Relaxed structures from a DFT study of N on Sb's site at the intrinsic stacking fault on (111) in AlSb (F-43m)

They can include metastable forms, forms that only their symmetry keeps from distorting, and reference structures, such as a clean host or a free molecule. Many lattices were held, and may come from another functional. Learned potentials proposed many of the starting structures, and made any amorphous part.

A periodic cell with the fault and a point defect at one site (96 Al, 1 N and 95 Sb atoms), relaxed in r2SCAN:
192
Lattice="13.1117 -7.5701 0 0 15.1401 0 0 0 28.5801" pbc="T T T"
Al 6.569 -3.793 0
Al 6.543 3.777 0
Al 0 7.585 0
Sb 6.578 -3.799 2.687
Sb 10.929 -3.785 2.68
Sb 0 0 2.673
Sb 4.369 -0.003 2.68
Sb 8.741 0 2.656
Sb 2.182 3.785 2.68
Sb 6.533 3.772 2.687
Sb 10.924 3.787 2.68
Sb 0 7.596 2.687
Sb 4.37 7.57 2.656
Sb 8.742 7.567 2.68
Sb 2.187 11.357 2.68
Al 8.765 -5.061 3.611
Al 2.181 -1.26 3.58
Al 6.562 -1.267 3.562
Al 10.928 -1.254 3.562
Al 0 2.518 3.58
Al 4.347 2.509 3.611
Al 8.734 2.52 3.562
Al 2.184 6.316 3.562
Al 6.55 6.303 3.562
Al 10.931 6.311 3.58
Al 0 10.12 3.611
Al 4.378 10.09 3.562
Sb 6.566 -1.27 6.239
Sb 10.928 -1.249 6.239
Sb 8.729 2.518 6.239
Sb 2.184 6.321 6.239
Sb 6.546 6.3 6.239
Sb 4.383 10.088 6.239
Sb 8.788 -5.074 6.309
Sb 2.182 -1.26 6.268
Sb 0 2.519 6.268
Sb 4.323 2.496 6.309
Sb 10.93 6.31 6.268
Sb 0 10.147 6.309
Al 4.378 -2.528 7.127
Al 8.755 -2.527 7.142
Al 6.546 1.251 7.142
Al 10.923 1.275 7.142
Al 4.357 5.043 7.142
Al 8.734 5.042 7.127
Al 0 5.055 7.127
Al 2.189 8.845 7.142
Al 6.566 8.822 7.142
Al 10.985 -6.343 7.247
Al 2.127 1.227 7.247
Al 0 12.684 7.246
Sb 4.376 -2.527 9.795
Sb 8.759 -2.525 9.817
Sb 6.546 1.247 9.816
Sb 10.92 1.277 9.816
Sb 4.353 5.045 9.816
Sb 8.736 5.043 9.795
Sb 0 5.053 9.795
Sb 2.193 8.847 9.816
Sb 6.567 8.817 9.816
Sb 11.026 -6.366 9.973
Sb 2.087 1.205 9.973
Sb 0.001 12.73 9.972
Al 6.565 -3.79 10.683
Al 10.945 -3.794 10.714
Al 4.355 -0.012 10.714
Al 8.742 0 10.716
Al 2.167 3.776 10.713
Al 6.548 3.78 10.683
Al 10.925 3.805 10.713
Al 0.001 7.58 10.683
Al 4.371 7.57 10.716
Al 8.758 7.558 10.713
Al 2.188 11.375 10.713
Al 0.001 -0.001 11.351
Sb 11.028 -3.944 13.386
Sb 6.579 -3.798 13.365
N 0.002 0 13.392
Sb 4.184 -0.009 13.386
Sb 8.741 0 13.402
Sb 2.085 3.627 13.386
Sb 6.534 3.772 13.364
Sb 11.014 3.952 13.386
Sb 0 7.595 13.365
Sb 4.371 7.57 13.402
Sb 8.93 7.561 13.386
Sb 2.1 11.521 13.386
Al 11.445 -6.608 14.066
Al 1.669 0.963 14.066
Al 0.001 13.213 14.065
Al 8.81 -2.598 14.263
Al 4.381 -2.53 14.252
Al 6.457 1.239 14.263
Al 10.957 1.358 14.263
Al 4.302 4.972 14.263
Al 8.732 5.04 14.252
Al 0 5.058 14.252
Al 6.655 8.809 14.263
Al 2.156 8.928 14.263
Sb 11.027 -6.366 16.804
Sb 2.087 1.204 16.803
Sb 0.001 12.731 16.803
Sb 4.391 -2.535 16.935
Sb 8.766 -2.54 16.945
Sb 6.53 1.249 16.945
Sb 10.93 1.291 16.945
Sb 4.348 5.03 16.945
Sb 8.722 5.035 16.935
Sb 0.001 5.069 16.935
Sb 6.584 8.819 16.945
Sb 2.183 8.861 16.945
Al 6.573 -3.795 17.839
Al 10.959 -3.837 17.777
Al 4.311 -0.001 17.777
Al 8.742 0 17.822
Al 2.155 3.733 17.777
Al 6.54 3.775 17.839
Al 10.957 3.838 17.777
Al 0.001 7.589 17.839
Al 4.372 7.57 17.822
Al 8.803 7.569 17.777
Al 2.157 11.408 17.777
Al 0.001 0 17.938
Sb 6.558 -3.786 20.514
Sb 10.934 -3.81 20.473
Sb 4.347 0.006 20.473
Sb 8.742 0 20.502
Sb 2.179 3.76 20.473
Sb 6.554 3.784 20.514
Sb 10.945 3.803 20.473
Sb 0.001 7.572 20.514
Sb 4.371 7.57 20.502
Sb 8.766 7.576 20.473
Sb 2.168 11.373 20.473
Sb 0 0 20.591
Al 8.749 -5.051 21.398
Al 2.195 -1.267 21.43
Al 6.541 -1.252 21.383
Al 10.927 -1.28 21.383
Al 0.001 2.534 21.43
Al 4.364 2.519 21.398
Al 8.758 2.532 21.383
Al 2.186 6.29 21.383
Al 6.572 6.318 21.383
Al 10.918 6.303 21.43
Al 0.001 10.102 21.398
Al 4.355 10.102 21.383
Sb 8.744 -5.049 24.081
Sb 2.193 -1.266 24.109
Sb 6.55 -1.259 24.073
Sb 10.928 -1.268 24.073
Sb 0 2.532 24.109
Sb 4.368 2.521 24.081
Sb 8.747 2.527 24.073
Sb 2.185 6.302 24.073
Sb 6.562 6.311 24.073
Sb 10.919 6.304 24.109
Sb 0 10.097 24.081
Sb 4.366 10.097 24.073
Al 10.925 -6.308 24.995
Al 4.378 -2.528 25
Al 8.739 -2.523 24.974
Al 2.187 1.263 24.995
Al 6.558 1.263 24.974
Al 10.928 1.259 24.974
Al 4.374 5.047 24.974
Al 8.734 5.042 25
Al 0 5.055 25
Al 2.185 8.829 24.974
Al 6.555 8.833 24.974
Al 0 12.615 24.995
Sb 10.925 -6.308 27.676
Sb 4.38 -2.529 27.686
Sb 8.743 -2.525 27.661
Sb 2.187 1.262 27.676
Sb 6.554 1.261 27.661
Sb 10.927 1.263 27.66
Sb 4.369 5.045 27.66
Sb 8.732 5.041 27.686
Sb 0 5.057 27.686
Sb 2.185 8.834 27.66
Sb 6.558 8.831 27.66
Sb 0 12.615 27.676
Al 10.926 -3.784 28.575
Al 0 0 28.571
Al 4.372 0 28.575
Al 8.741 0 28.556
Al 2.186 3.786 28.575
Al 10.926 3.784 28.575
Al 4.371 7.57 28.555
Al 8.74 7.57 28.575
Al 2.186 11.354 28.575

A periodic cell with the fault and a point defect at one site (96 Al, 1 N and 95 Sb atoms), relaxed in r2SCAN:
192
Lattice="13.1117 -7.5701 0 0 15.1401 0 0 0 28.5801" pbc="T T T"
Sb 10.923 -3.783 2.644
Sb 6.56 3.787 2.645
Sb 2.185 11.351 2.644
Sb 6.56 -3.786 2.664
Sb -0.001 -0.001 2.657
Sb 4.372 -0.001 2.657
Sb 8.744 -0.003 2.665
Sb 2.185 3.786 2.657
Sb 10.923 3.785 2.665
Sb 0.001 7.574 2.664
Sb 4.369 7.574 2.665
Sb 8.739 7.567 2.665
Al 13.108 -5.044 3.55
Al 4.375 2.526 3.55
Al 2.186 13.874 3.55
Al 8.747 -5.049 3.565
Al 6.556 -1.261 3.56
Al 10.932 -1.266 3.564
Al 8.735 2.521 3.565
Al 2.185 6.308 3.56
Al 6.551 6.305 3.565
Al 10.927 6.309 3.56
Al 0.001 10.1 3.565
Al 4.37 10.1 3.564
Sb 13.11 -5.045 6.236
Sb 6.556 -1.262 6.241
Sb 4.373 2.525 6.235
Sb 2.186 6.308 6.241
Sb 10.927 6.309 6.242
Sb 2.186 13.876 6.236
Sb 8.753 -5.054 6.251
Sb 10.938 -1.268 6.251
Sb 8.73 2.517 6.251
Sb 6.545 6.302 6.251
Sb 0 10.107 6.251
Sb 4.371 10.107 6.251
Al 8.743 -2.524 7.135
Al 2.186 1.262 7.119
Al 10.927 1.262 7.135
Al 8.741 5.046 7.135
Al 2.186 8.833 7.135
Al 6.556 8.832 7.135
Al 10.942 -6.317 7.161
Al 4.371 -2.506 7.16
Al 6.542 1.253 7.16
Al 0.015 5.039 7.16
Al 4.356 5.039 7.16
Al 0 12.634 7.161
Sb 8.737 -2.521 9.811
Sb 2.186 1.262 9.804
Sb 10.927 1.262 9.814
Sb 8.747 5.05 9.811
Sb 2.186 8.826 9.811
Sb 6.557 8.831 9.814
Sb 10.96 -6.321 9.851
Sb 4.366 -2.49 9.85
Sb 6.525 1.25 9.85
Sb 0.027 5.025 9.85
Sb 4.345 5.025 9.85
Sb 0.006 12.651 9.851
Al 6.549 -3.781 10.714
Al 10.923 -3.782 10.707
Al 8.734 0.005 10.714
Al 6.561 3.788 10.707
Al 10.935 3.79 10.715
Al 0 7.561 10.714
Al 4.371 7.561 10.714
Al 8.75 7.575 10.715
Al 2.186 11.351 10.707
Al 0.054 0.031 10.817
Al 4.319 0.03 10.816
Al 2.186 3.725 10.816
Sb 10.92 -3.781 13.386
Sb 8.729 0.007 13.401
Sb 6.563 3.789 13.386
Sb 10.94 3.792 13.402
Sb -0.001 7.556 13.401
Sb 4.371 7.555 13.401
Sb 8.754 7.578 13.402
Sb 2.186 11.347 13.386
Sb 6.543 11.361 13.401
Sb 0.097 0.056 13.556
Sb 4.276 0.054 13.554
Sb 2.185 3.676 13.554
Al 10.942 -6.296 14.303
Al 8.735 -2.521 14.285
Al 13.108 -2.542 14.302
Al 6.541 1.274 14.302
Al 10.926 1.262 14.292
Al 4.374 5.028 14.302
Al 8.747 5.05 14.285
Al 2.185 8.825 14.285
Al 6.556 8.831 14.292
Al 0.018 12.624 14.303
Al 4.353 12.623 14.302
Al 2.187 1.263 14.924
Sb 11.113 -6.299 16.975
Sb 8.722 -2.512 16.967
Sb 4.271 -2.369 16.974
N 2.185 1.262 16.966
Sb 6.37 1.271 16.975
Sb 10.926 1.262 16.976
Sb 0.083 4.883 16.974
Sb 4.286 4.881 16.975
Sb 8.761 5.058 16.967
Sb 2.185 8.809 16.967
Sb 6.556 8.831 16.976
Sb 0.101 12.773 16.975
Al 0.516 0.298 17.639
Al 3.855 0.297 17.637
Al 2.184 3.191 17.637
Al 10.921 -3.782 17.85
Al 6.485 -3.719 17.841
Al 8.647 0.029 17.841
Al 6.562 3.788 17.849
Al 10.999 3.853 17.842
Al 0.022 7.475 17.841
Al 4.349 7.474 17.841
Al 8.836 7.599 17.842
Al 2.186 11.348 17.85
Sb 0.094 0.054 20.359
Sb 4.275 0.054 20.357
Sb 2.185 3.675 20.358
Sb 10.933 -3.789 20.525
Sb 8.723 0.014 20.51
Sb 13.108 -0.022 20.511
Sb 6.549 3.781 20.525
Sb 10.947 3.793 20.511
Sb 4.374 7.548 20.51
Sb 8.758 7.584 20.511
Sb 2.185 11.362 20.525
Sb 6.535 11.363 20.511
Al 6.486 -1.222 21.307
Al 2.185 6.228 21.307
Al 10.996 6.348 21.307
Al 8.737 -5.031 21.404
Al 10.911 -1.266 21.404
Al 2.185 -1.239 21.401
Al 0.02 2.511 21.401
Al 4.35 2.511 21.401
Al 8.745 2.539 21.404
Al 6.571 6.304 21.404
Al 0.011 10.082 21.404
Al 4.36 10.082 21.404
Sb 6.52 -1.241 24.013
Sb 2.185 6.267 24.013
Sb 10.962 6.329 24.014
Sb 8.734 -5.041 24.083
Sb 2.185 -1.257 24.08
Sb 10.917 -1.259 24.083
Sb 0.004 2.521 24.08
Sb 4.366 2.521 24.079
Sb 8.748 2.529 24.083
Sb 6.565 6.311 24.083
Sb 0.002 10.084 24.083
Sb 4.369 10.084 24.083
Al 8.71 -2.506 24.946
Al 8.772 5.064 24.946
Al 2.185 8.796 24.946
Al 10.927 -6.307 24.966
Al 4.369 -2.524 24.966
Al 2.185 1.262 24.985
Al 6.555 1.263 24.966
Al 10.926 1.262 24.985
Al -0.001 5.045 24.966
Al 4.372 5.045 24.966
Al 6.556 8.832 24.985
Al 0.002 12.616 24.966
Sb 8.727 -2.515 27.637
Sb 8.755 5.055 27.637
Sb 2.185 8.815 27.637
Sb 4.373 -2.524 27.651
Sb 2.185 1.262 27.664
Sb 6.558 1.26 27.651
Sb 10.926 1.262 27.666
Sb 0 5.049 27.651
Sb 4.37 5.049 27.651
Sb 13.109 5.046 27.651
Sb 6.556 8.832 27.666
Sb 10.925 8.83 27.651
Al 10.918 -3.78 28.536
Al 6.564 3.79 28.536
Al 2.185 11.345 28.536
Al 6.556 -3.784 28.56
Al 4.372 -0.001 28.554
Al 8.74 0 28.56
Al 2.185 3.787 28.554
Al 10.927 3.786 28.56
Al 0.001 7.569 28.56
Al 4.37 7.569 28.56
Al 8.742 7.57 28.56
Al 13.11 7.569 28.554

A periodic cell with the fault and a point defect at one site (96 Al, 1 N and 95 Sb atoms), relaxed in r2SCAN:
192
Lattice="13.1117 -7.5701 0 0 15.1401 0 0 0 28.5801" pbc="T T T"
Al 10.949 -3.798 0.044
Al 0.004 0.003 0.008
Al 4.366 0.003 0.008
Al 2.185 3.78 0.008
Al 6.533 3.772 0.044
Al 2.185 11.381 0.044
Sb 6.565 -3.787 2.675
Sb 10.972 -3.811 2.741
Sb 0.004 0.002 2.694
Sb 4.367 0.002 2.694
Sb 8.747 -0.007 2.675
Sb 2.185 3.781 2.694
Sb 6.51 3.759 2.741
Sb 10.917 3.783 2.675
Sb 0.002 7.579 2.675
Sb 4.368 7.579 2.675
Sb 8.735 7.563 2.675
Sb 2.185 11.408 2.741
Al 6.558 -1.263 3.569
Al 10.936 -1.264 3.576
Al 8.734 2.516 3.575
Al 13.109 2.534 3.575
Al 2.185 6.311 3.569
Al 6.546 6.306 3.575
Al 10.924 6.307 3.569
Al 4.373 10.104 3.575
Al 8.749 10.086 3.576
Al 2.185 -1.193 3.672
Al 0.059 2.49 3.672
Al 4.311 2.49 3.671
Sb 6.542 -1.253 6.24
Sb 2.185 6.292 6.24
Sb 10.941 6.317 6.241
Sb 10.933 -1.263 6.251
Sb 8.737 2.519 6.251
Sb 13.11 2.53 6.251
Sb 6.549 6.307 6.251
Sb 4.373 10.1 6.251
Sb 8.746 10.089 6.251
Sb 2.186 -1.139 6.395
Sb 0.106 2.463 6.395
Sb 4.266 2.463 6.395
Al 10.945 -6.295 7.139
Al 8.731 -2.517 7.11
Al 13.11 -2.546 7.139
Al 6.538 1.275 7.139
Al 10.927 1.262 7.144
Al 4.373 5.025 7.139
Al 8.752 5.053 7.11
Al 2.186 8.82 7.11
Al 6.556 8.832 7.144
Al 0.021 12.627 7.139
Al 4.351 12.626 7.139
Al 2.186 1.262 7.769
Sb 11.113 -6.314 9.8
Sb 8.725 -2.514 9.78
Sb 4.283 -2.361 9.8
N 2.187 1.262 9.807
Sb 6.372 1.257 9.8
Sb 10.927 1.262 9.818
Sb 0.098 4.889 9.8
Sb 4.275 4.889 9.8
Sb 8.759 5.057 9.78
Sb 2.186 8.813 9.78
Sb 6.557 8.831 9.818
Sb 0.089 12.78 9.8
Al 0.517 0.298 10.489
Al 3.856 0.298 10.488
Al 2.187 3.189 10.488
Al 10.928 -3.785 10.652
Al 6.494 -3.712 10.679
Al 8.648 0.018 10.678
Al 6.556 3.785 10.652
Al 10.99 3.858 10.679
Al 0.032 7.48 10.679
Al 4.339 7.48 10.679
Al 8.837 7.588 10.679
Al 2.186 11.356 10.652
Sb 0.1 0.057 13.223
Sb 4.272 0.057 13.222
Sb 2.186 3.67 13.223
Sb 10.911 -3.776 13.339
Sb 6.573 3.794 13.339
Sb 2.186 11.336 13.339
Sb 6.536 -3.77 13.359
Sb 8.718 0.01 13.359
Sb 10.948 3.8 13.36
Sb 0.003 7.545 13.36
Sb 4.368 7.544 13.36
Sb 8.765 7.581 13.36
Al 10.985 -6.309 14.194
Al 4.343 -2.473 14.193
Al 6.499 1.261 14.194
Al 10.927 1.261 14.246
Al 0.03 4.997 14.194
Al 4.342 4.997 14.194
Al 6.556 8.831 14.246
Al 0.029 12.667 14.194
Al 8.73 -2.517 14.255
Al 8.754 5.054 14.256
Al 2.185 8.818 14.256
Al 2.186 1.261 14.361
Sb 10.948 -6.318 16.901
Sb 4.369 -2.5 16.901
Sb 8.747 -2.526 16.942
Sb 6.535 1.252 16.901
Sb 10.927 1.262 16.938
Sb 0.02 5.033 16.901
Sb 4.352 5.033 16.901
Sb 8.737 5.044 16.942
Sb 2.186 8.838 16.942
Sb 6.556 8.832 16.938
Sb 0.003 12.64 16.901
Sb 2.186 1.262 17.023
Al 6.547 -3.776 17.823
Al 10.944 -3.794 17.813
Al 8.73 0.004 17.823
Al 6.54 3.776 17.813
Al 10.937 3.794 17.823
Al 0.003 7.558 17.823
Al 4.369 7.558 17.823
Al 8.754 7.574 17.823
Al 2.186 11.374 17.813
Al 4.381 -0.005 17.867
Al 2.186 3.796 17.867
Al 13.103 7.565 17.867
Sb 6.552 -3.781 20.51
Sb 10.931 -3.787 20.5
Sb 4.378 -0.004 20.543
Sb 8.736 0.002 20.51
Sb 2.185 3.793 20.544
Sb 6.551 3.783 20.5
Sb 10.93 3.789 20.51
Sb 0.001 7.565 20.51
Sb 4.369 7.565 20.51
Sb 8.746 7.572 20.51
Sb 13.104 7.566 20.544
Sb 2.185 11.36 20.5
Al 8.742 -5.044 21.405
Al 13.108 -5.044 21.425
Al 6.563 -1.266 21.435
Al 10.925 -1.264 21.405
Al 4.374 2.526 21.425
Al 8.74 2.526 21.405
Al 2.185 6.317 21.435
Al 6.558 6.306 21.405
Al 10.919 6.304 21.435
Al 0.003 10.093 21.405
Al 4.368 10.093 21.405
Al 2.185 13.874 21.425
Sb 8.743 -5.047 24.092
Sb 13.109 -5.045 24.107
Sb 6.564 -1.267 24.119
Sb 10.927 -1.264 24.092
Sb 4.372 2.525 24.107
Sb 8.738 2.524 24.092
Sb 2.185 6.319 24.12
Sb 6.554 6.306 24.092
Sb 10.917 6.303 24.12
Sb 0.001 10.096 24.092
Sb 4.368 10.096 24.092
Sb 2.185 13.876 24.107
Al 10.924 -6.308 25.007
Al 4.371 -2.525 25.007
Al 8.754 -2.531 25.014
Al 13.11 -2.522 25.007
Al 2.185 1.262 24.999
Al 6.557 1.262 25.007
Al 10.926 1.262 24.988
Al 4.371 5.048 25.007
Al 8.728 5.04 25.014
Al 2.185 8.847 25.014
Al 6.555 8.832 24.988
Al -0.001 12.615 25.007
Sb 4.371 -2.522 27.692
Sb 8.762 -2.536 27.701
Sb 2.185 1.262 27.681
Sb 6.555 1.26 27.692
Sb 10.926 1.262 27.67
Sb 0.001 5.047 27.692
Sb 4.368 5.047 27.692
Sb 8.719 5.034 27.701
Sb 13.11 5.048 27.692
Sb 6.555 8.832 27.67
Sb 10.927 8.83 27.692
Sb 2.185 8.857 27.701
Al 6.562 -3.787 28.577
Al 8.746 -0.004 28.577
Al 10.92 3.783 28.577
Al 0.001 7.577 28.577
Al 4.369 7.577 28.577
Al 8.736 7.566 28.577

A periodic cell with the fault and a point defect at one site (96 Al, 1 N and 95 Sb atoms), relaxed in r2SCAN:
192
Lattice="13.1117 -7.5701 0 0 15.1401 0 0 0 28.5801" pbc="T T T"
Al 10.923 -3.806 0.003
Al 4.354 0.015 0.004
Al 8.741 0.001 0.002
Al 2.189 3.764 0.004
Al 10.947 3.794 0.004
Al 4.371 7.571 0.002
Al 8.758 7.585 0.004
Al 2.165 11.363 0.004
Al 0 0.001 0.623
Sb 11.021 -3.941 2.665
Sb 6.542 -3.776 2.657
N 0.001 -0.002 2.661
Sb 4.188 -0.003 2.665
Sb 8.741 0 2.675
Sb 2.091 3.629 2.665
Sb 6.57 3.794 2.657
Sb 11.014 3.945 2.665
Sb 0 7.554 2.657
Sb 4.371 7.57 2.675
Sb 8.924 7.566 2.665
Sb 2.098 11.515 2.665
Al 1.672 -0.965 3.339
Al 0.001 1.929 3.338
Al 11.441 6.605 3.338
Al 8.746 -5.049 3.524
Al 10.952 -1.352 3.535
Al 6.465 -1.238 3.535
Al 4.367 2.521 3.525
Al 8.807 2.591 3.535
Al 2.16 6.218 3.535
Al 6.647 6.332 3.535
Al 0 10.099 3.524
Al 4.306 10.161 3.535
Sb 2.093 -1.208 6.057
Sb 0 2.416 6.056
Sb 11.02 6.362 6.056
Sb 8.749 -5.051 6.205
Sb 10.924 -1.281 6.205
Sb 6.54 -1.249 6.205
Sb 4.363 2.519 6.206
Sb 8.76 2.531 6.205
Sb 2.188 6.289 6.205
Sb 6.572 6.321 6.205
Sb 0 10.103 6.206
Sb 4.352 10.101 6.205
Al 4.305 -2.484 7.005
Al 0 4.97 7.004
Al 8.808 5.086 7.005
Al 10.945 -6.318 7.094
Al 8.728 -2.53 7.095
Al 2.168 1.252 7.094
Al 6.557 1.278 7.095
Al 10.94 1.254 7.095
Al 4.384 5.04 7.095
Al 2.173 8.824 7.095
Al 6.555 8.848 7.095
Al 0 12.638 7.094
Sb 4.336 -2.502 9.711
Sb 0 5.007 9.71
Sb 8.776 5.068 9.71
Sb 10.93 -6.31 9.771
Sb 8.734 -2.522 9.772
Sb 2.182 1.26 9.771
Sb 6.56 1.268 9.772
Sb 10.93 1.256 9.772
Sb 4.378 5.049 9.772
Sb 2.182 8.826 9.772
Sb 6.552 8.839 9.772
Sb 0 12.622 9.771
Al 6.528 -3.768 10.645
Al 6.584 3.802 10.644
Al 0 7.538 10.645
Al 10.926 -3.787 10.666
Al 0 0.001 10.683
Al 4.369 0.003 10.667
Al 8.742 0.001 10.675
Al 2.186 3.783 10.667
Al 10.929 3.787 10.667
Al 4.371 7.571 10.675
Al 8.744 7.573 10.667
Al 2.183 11.357 10.667
Sb 6.544 -3.778 13.346
Sb 6.567 3.793 13.346
Sb 0 7.558 13.346
Sb 10.928 -3.783 13.362
Sb 0 0.001 13.373
Sb 4.37 -0.002 13.362
Sb 8.741 0.001 13.366
Sb 2.183 3.787 13.362
Sb 10.924 3.787 13.362
Sb 4.37 7.571 13.366
Sb 8.741 7.569 13.362
Sb 2.187 11.357 13.362
Al 10.924 -6.306 14.27
Al 4.369 -2.522 14.282
Al 8.736 -2.526 14.263
Al 2.187 1.264 14.271
Al 6.555 1.269 14.263
Al 10.932 1.26 14.263
Al -0.001 5.046 14.281
Al 4.375 5.044 14.263
Al 8.742 5.048 14.281
Al 2.179 8.83 14.263
Al 6.556 8.839 14.263
Al 0 12.615 14.27
Sb 10.926 -6.307 16.964
Sb 4.375 -2.525 16.978
Sb 8.741 -2.525 16.958
Sb 2.186 1.263 16.964
Sb 6.554 1.264 16.959
Sb 10.929 1.264 16.958
Sb 4.371 5.045 16.958
Sb 8.737 5.045 16.977
Sb 0 5.053 16.977
Sb 2.183 8.835 16.959
Sb 6.558 8.834 16.958
Sb 0 12.617 16.964
Al 6.565 -3.789 17.877
Al 10.925 -3.785 17.87
Al 0 0.001 17.863
Al 4.371 0.003 17.871
Al 8.741 0.001 17.856
Al 2.187 3.785 17.87
Al 6.547 3.781 17.877
Al 10.928 3.786 17.87
Al 0 7.582 17.877
Al 4.371 7.571 17.856
Al 8.742 7.573 17.87
Al 2.184 11.356 17.871
Sb 0 0.001 20.544
Sb 8.741 0.001 20.537
Sb 4.37 7.571 20.537
Sb 6.575 -3.795 20.564
Sb 10.928 -3.785 20.554
Sb 4.369 -0.001 20.554
Sb 2.183 3.785 20.554
Sb 6.536 3.775 20.564
Sb 10.926 3.788 20.554
Sb 0 7.593 20.563
Sb 8.743 7.569 20.554
Sb 2.186 11.358 20.554
Al 6.56 -1.264 21.441
Al 10.928 -1.256 21.441
Al 8.736 2.523 21.441
Al 2.184 6.314 21.441
Al 6.552 6.306 21.441
Al 4.376 10.093 21.441
Al 8.763 -5.058 21.485
Al 2.181 -1.258 21.452
Al 0 2.519 21.452
Al 4.349 2.512 21.485
Al 10.931 6.312 21.452
Al 0 10.119 21.485
Sb 2.182 -1.259 24.139
Sb 6.561 -1.267 24.119
Sb 10.929 -1.253 24.119
Sb 0 2.521 24.138
Sb 8.733 2.523 24.119
Sb 2.182 6.317 24.119
Sb 6.55 6.303 24.119
Sb 10.929 6.311 24.139
Sb 4.378 10.093 24.119
Sb 8.786 -5.072 24.182
Sb 4.325 2.498 24.182
Sb 0 10.146 24.182
Al 4.373 -2.524 25.016
Al 8.75 -2.526 25.018
Al 6.548 1.257 25.018
Al 10.925 1.272 25.018
Al 4.362 5.044 25.018
Al 8.738 5.046 25.016
Al 0 5.051 25.016
Al 2.187 8.842 25.018
Al 6.563 8.827 25.018
Al 10.985 -6.341 25.114
Al 2.127 1.229 25.114
Al 0 12.685 25.114
Sb 4.358 -2.515 27.689
Sb 8.746 -2.525 27.693
Sb 6.551 1.259 27.693
Sb 10.926 1.268 27.693
Sb 0 5.033 27.689
Sb 4.366 5.045 27.693
Sb 8.754 5.055 27.689
Sb 2.185 8.838 27.693
Sb 6.561 8.83 27.693
Sb 11.03 -6.368 27.837
Sb 2.082 1.203 27.837
Sb 0 12.737 27.837
Al 6.546 -3.779 28.563
Al 6.565 3.791 28.563
Al 0 7.56 28.563
